Relaxed structures: P21/m Ta2Se3(10-1) on Cmcm InVO4(001)

3 cells of Ta2Se3(10-1) on 4 of InVO4(001), with [111] along [1-10]; the film is strained by +0.4% and −4.7% in the plane and +2.1% along its normal. The learned potential PET-MAD placed the film on the substrate, for up to three pairs of terminations. DFT then relaxed up to 6 Å on each side of the interface, with the rest of the substrate held and the rest of the film rigid, and the same atoms of each slab alone.

The strained slab of P21/m Ta2Se3(10-1) alone (36 Se and 24 Ta atoms), relaxed in r2SCAN+rVV10:
60
Lattice="-10.2185 0 0 3.745 -9.5075 0 0 0 23.04" pbc="T T F"
Se 0.363 -8.792 6.625
Se -3.163 -8.19 6.641
Se -0.885 -5.623 6.625
Se -4.411 -5.021 6.641
Se -2.134 -2.454 6.625
Se -5.659 -1.851 6.641
Se 3.694 -9.45 7.021
Se 2.446 -6.281 7.021
Se 1.197 -3.111 7.021
Ta -5.46 -7.22 7.57
Ta -6.708 -4.05 7.57
Ta -7.956 -0.881 7.57
Ta -1.39 -9.383 8.361
Ta -2.639 -6.214 8.361
Ta -3.887 -3.045 8.361
Ta 0.271 -7.003 8.483
Ta -0.977 -3.834 8.483
Ta -2.226 -0.664 8.483
Ta -5.853 -9.164 9.572
Ta -7.101 -5.995 9.572
Ta -8.35 -2.825 9.572
Se -4.756 -6.92 9.997
Se -6.005 -3.751 9.997
Se -7.253 -0.582 9.997
Se -1.511 -7.6 10.172
Se -2.759 -4.431 10.172
Se -4.007 -1.261 10.172
Se 1.965 -8.238 10.315
Se 0.716 -5.069 10.315
Se -0.532 -1.9 10.315
Se -5.719 -9.136 12.67
Se -6.967 -5.967 12.67
Se -8.216 -2.798 12.67
Se -3.529 -6.628 12.814
Se -4.778 -3.459 12.814
Se -6.026 -0.29 12.814
Se -0.284 -7.301 13.016
Se -1.532 -4.132 13.016
Se -2.781 -0.963 13.016
Ta 2.091 -8.209 13.382
Ta 0.842 -5.04 13.382
Ta -0.406 -1.871 13.382
Ta -5.309 -7.217 14.511
Ta -6.558 -4.047 14.511
Ta -7.806 -0.878 14.511
Ta -2.397 -8.018 14.614
Ta -3.646 -4.848 14.614
Ta -4.894 -1.679 14.614
Ta 0.448 -6.992 15.405
Ta -0.8 -3.822 15.405
Ta -2.048 -0.653 15.405
Se 2.748 -7.932 15.96
Se 1.5 -4.763 15.96
Se 0.252 -1.594 15.96
Se -0.599 -9.196 16.299
Se -1.847 -6.027 16.299
Se -3.096 -2.857 16.299
Se -4.152 -8.587 16.355
Se -5.401 -5.418 16.355
Se -6.649 -2.249 16.355
